Relaxed structures: CaRhGe2

In CaRhGe2, one Rh atom in 8 was replaced by Cu or Ru. All runs used one cell of 32 atoms, in which the atoms and the lattice relaxed.

CaRhGe2 (C2/m), relaxed in r2SCAN:
{"group": "C2/m", "cell": {"a": 16.388, "b": 8.867, "c": 4.401, "beta": 105.56}, "sites": [["Ca", "4g", 0, 0.2446, 0], ["Ca", "4i", 0.2061, 0, 0.2064], ["Ge", "4i", 0.078, 0, 0.5783], ["Ge", "4i", 0.0816, 0.5, 0.5804], ["Ge", "8j", 0.1959, 0.349, 0.1959], ["Rh", "8j", 0.149, 0.2494, 0.6493]]}

CaRhGe2 (C2/m), relaxed in PBEsol:
{"group": "C2/m", "cell": {"a": 16.241, "b": 8.867, "c": 4.357, "beta": 105.54}, "sites": [["Ca", "4g", 0, 0.2433, 0], ["Ca", "4i", 0.2062, 0, 0.2062], ["Ge", "4i", 0.0789, 0, 0.5789], ["Ge", "4i", 0.0833, 0.5, 0.5825], ["Ge", "8j", 0.1966, 0.3492, 0.1967], ["Rh", "8j", 0.1486, 0.2487, 0.649]]}

CaRhGe2 (C2/m), relaxed in HSE06:
{"group": "C2/m", "cell": {"a": 16.228, "b": 8.931, "c": 4.395, "beta": 105.63}, "sites": [["Ca", "4g", 0, 0.2423, 0], ["Ca", "4i", 0.2062, 0, 0.2064], ["Ge", "4i", 0.0791, 0, 0.5792], ["Ge", "4i", 0.0852, 0.5, 0.5875], ["Ge", "8j", 0.1956, 0.3501, 0.1947], ["Rh", "8j", 0.1495, 0.2494, 0.6484]]}

Cu substituting for Rh in CaRhGe2 (C2/m), 1 in 8, relaxed in r2SCAN:
32
Lattice="-8.7845 0.0008 0.0003 0.0008 -8.8649 -0.0124 2.1962 -4.4217 7.8884" pbc="T T T"
Ca -8.764 -2.17 0.006
Ca -4.416 -2.172 0.001
Ge -6.586 -8.866 1.217
Ge -2.195 -8.871 1.229
Ge -6.576 -4.434 1.287
Ge -2.207 -4.431 1.291
Rh -2.193 -6.655 2.33
Rh -2.191 -2.214 2.339
Rh -6.585 -6.657 2.351
Rh -6.586 -2.211 2.361
Ge 0.002 -5.755 3.02
Ge -4.389 -5.773 3.084
Ge -4.389 -3.103 3.096
Ge 0.002 -3.066 3.095
Ca -4.393 -8.864 3.229
Ca 0.003 -8.831 3.249
Ca -6.609 -4.442 4.647
Ca -2.176 -4.439 4.649
Ge -6.597 -10.201 4.778
Ge -2.19 -10.2 4.772
Ge -6.58 -7.515 4.804
Ge -2.207 -7.507 4.794
Rh -4.391 -11.072 5.519
Rh -0.003 -11.072 5.524
Rh -4.395 -6.639 5.539
Cu -0.003 -6.608 5.559
Ge -4.408 -8.862 6.586
Ge 0.013 -8.85 6.589
Ge -4.394 -4.419 6.651
Ge 0 -4.406 6.694
Ca -6.584 -11.138 7.857
Ca -2.199 -11.129 7.875

Cu substituting for Rh in CaRhGe2 (C2/m), 1 in 8, relaxed in PBEsol:
32
Lattice="-8.7105 0.0008 0.0013 0.0008 -8.848 -0.0114 2.1769 -4.4141 7.8228" pbc="T T T"
Ca -8.689 -2.16 0.009
Ca -4.38 -2.161 0.004
Ge -2.177 -8.855 1.228
Ge -6.532 -8.85 1.221
Ge -6.52 -4.426 1.299
Ge -2.189 -4.423 1.296
Rh -6.531 -6.651 2.331
Rh -2.176 -6.649 2.306
Rh -6.531 -2.201 2.341
Rh -2.174 -2.204 2.315
Ge 0 -5.742 3.006
Ge -4.351 -5.761 3.067
Ge -4.351 -3.098 3.078
Ge 0 -3.064 3.076
Ca -4.356 -8.847 3.206
Ca 0.002 -8.818 3.222
Ca -6.55 -4.434 4.606
Ca -2.161 -4.432 4.607
Ge -6.54 -10.181 4.737
Ge -2.173 -10.181 4.727
Ge -2.184 -7.495 4.748
Ge -6.53 -7.502 4.762
Rh -4.355 -11.057 5.483
Rh -0.003 -11.059 5.485
Rh -4.357 -6.621 5.497
Cu -0.003 -6.586 5.508
Ge -4.368 -8.844 6.516
Ge 0.011 -8.826 6.507
Ge -4.357 -4.413 6.586
Ge 0.001 -4.404 6.621
Ca -6.529 -11.123 7.797
Ca -2.181 -11.114 7.812

Cu substituting for Rh in CaRhGe2 (C2/m), 1 in 8, relaxed in HSE06:
32
Lattice="-8.7872 0.0015 -0.0038 0.0016 -8.9198 -0.0205 2.201 -4.4419 7.8268" pbc="T T T"
Ca -8.756 -2.166 0.004
Ca -4.428 -2.169 0.005
Ge -6.588 -8.917 1.207
Ge -2.191 -8.921 1.231
Ge -6.573 -4.458 1.317
Ge -2.206 -4.45 1.326
Rh -6.586 -6.695 2.337
Rh -2.19 -6.691 2.319
Rh -6.586 -2.22 2.35
Rh -2.19 -2.22 2.334
Ge 0.006 -5.758 2.939
Ge -4.388 -5.798 3.048
Ge -4.388 -3.13 3.066
Ge 0.004 -3.086 3.057
Ca -4.393 -8.921 3.187
Ca 0.007 -8.874 3.22
Ca -6.612 -4.469 4.605
Ca -2.171 -4.466 4.61
Ge -6.592 -10.258 4.729
Ge -2.191 -10.254 4.732
Ge -6.562 -7.576 4.761
Ge -2.225 -7.571 4.753
Rh -4.39 -11.141 5.457
Rh 0.001 -11.129 5.461
Rh -4.395 -6.678 5.487
Cu -0.001 -6.634 5.518
Ge -4.414 -8.918 6.472
Ge 0.024 -8.912 6.495
Ge -4.392 -4.443 6.581
Ge 0.001 -4.406 6.643
Ca -6.575 -11.223 7.775
Ca -2.199 -11.208 7.808

Ru substituting for Rh in CaRhGe2 (C2/m), 1 in 8, relaxed in r2SCAN:
32
Lattice="-8.7942 0.0001 0.0014 0.0001 -8.8601 0.0066 2.1973 -4.4359 7.9201" pbc="T T T"
Ca -4.387 -6.699 0.013
Ca -0.011 -6.696 0.01
Ca -4.399 -2.165 0.009
Ge -6.595 -8.869 1.238
Ge -2.203 -8.866 1.242
Ge -6.606 -4.426 1.288
Ge -2.181 -4.421 1.303
Rh -6.59 -6.647 2.344
Rh -2.207 -6.65 2.353
Rh -6.6 -2.212 2.371
Rh -2.198 -2.205 2.382
Ge -4.398 -5.766 3.104
Ge -0.001 -5.783 3.118
Ge -4.397 -3.088 3.113
Ge -0.003 -3.097 3.107
Ca -4.4 -8.862 3.276
Ca 0 -8.88 3.257
Ca -6.586 -4.427 4.653
Ca -2.208 -4.429 4.657
Ge -6.591 -10.203 4.829
Ge -2.205 -10.2 4.834
Ge -6.604 -7.517 4.809
Ge -2.191 -7.52 4.814
Rh -4.397 -6.644 5.548
Ru 0.001 -6.639 5.538
Rh -4.397 -11.092 5.582
Rh 0.001 -11.073 5.584
Ge -4.398 -8.861 6.64
Ge -0.005 -8.839 6.629
Ge 0 -4.473 6.669
Ge -4.397 -4.445 6.694
Ca -6.595 -6.602 7.92

Ru substituting for Rh in CaRhGe2 (C2/m), 1 in 8, relaxed in PBEsol:
32
Lattice="-8.7038 0 -0.0001 0 -8.8643 0.004 2.176 -4.4357 7.846" pbc="T T T"
Ca -4.343 -6.713 0.01
Ca -0.01 -6.711 0.007
Ca -4.351 -2.155 0.004
Ge -6.525 -8.871 1.237
Ge -2.178 -8.868 1.241
Ge -6.538 -4.428 1.301
Ge -2.16 -4.424 1.315
Rh -6.522 -6.657 2.317
Rh -2.184 -6.659 2.325
Rh -6.53 -2.206 2.341
Rh -2.176 -2.2 2.35
Ge -4.352 -5.766 3.084
Ge 0 -5.783 3.095
Ge -4.351 -3.092 3.093
Ge -0.002 -3.098 3.09
Ca -4.354 -8.865 3.244
Ca 0.001 -8.88 3.227
Ca -6.519 -4.43 4.608
Ca -2.184 -4.431 4.612
Ge -6.522 -10.203 4.77
Ge -2.181 -10.201 4.774
Ge -6.534 -7.524 4.752
Ge -2.169 -7.525 4.758
Rh -4.351 -11.103 5.531
Rh 0.001 -11.084 5.534
Rh -4.352 -6.64 5.503
Ru 0.002 -6.635 5.494
Ge -4.352 -8.865 6.546
Ge -0.002 -8.845 6.536
Ge -0.001 -4.463 6.596
Ge -4.352 -4.444 6.617
Ca -6.528 -6.592 7.842

Ru substituting for Rh in CaRhGe2 (C2/m), 1 in 8, relaxed in HSE06:
32
Lattice="-8.777 0 -0.0061 0 -8.9281 0.0091 2.1997 -4.4722 7.8448" pbc="T T T"
Ca -4.378 -6.772 0.01
Ca -0.012 -6.769 0.013
Ca -4.389 -2.163 0.003
Ge -6.578 -8.938 1.239
Ge -2.196 -8.935 1.247
Ge -6.595 -4.461 1.325
Ge -2.166 -4.457 1.358
Rh -6.577 -6.699 2.327
Rh -2.205 -6.705 2.337
Rh -6.585 -2.229 2.353
Rh -2.197 -2.222 2.366
Ge -4.388 -5.798 3.068
Ge -0.002 -5.815 3.088
Ge -4.388 -3.125 3.075
Ge -0.003 -3.128 3.075
Ca -4.388 -8.931 3.245
Ca 0.005 -8.95 3.225
Ca -6.571 -4.462 4.6
Ca -2.201 -4.464 4.611
Ge -6.57 -10.268 4.787
Ge -2.195 -10.266 4.793
Ge -6.587 -7.586 4.761
Ge -2.177 -7.586 4.77
Rh -4.382 -11.18 5.518
Rh 0.008 -11.161 5.523
Rh -4.382 -6.696 5.483
Ru 0.008 -6.693 5.476
Ge -4.388 -8.93 6.52
Ge 0.001 -8.91 6.501
Ge -4.385 -4.48 6.608
Ge 0.004 -4.516 6.583
Ca -6.577 -6.637 7.835
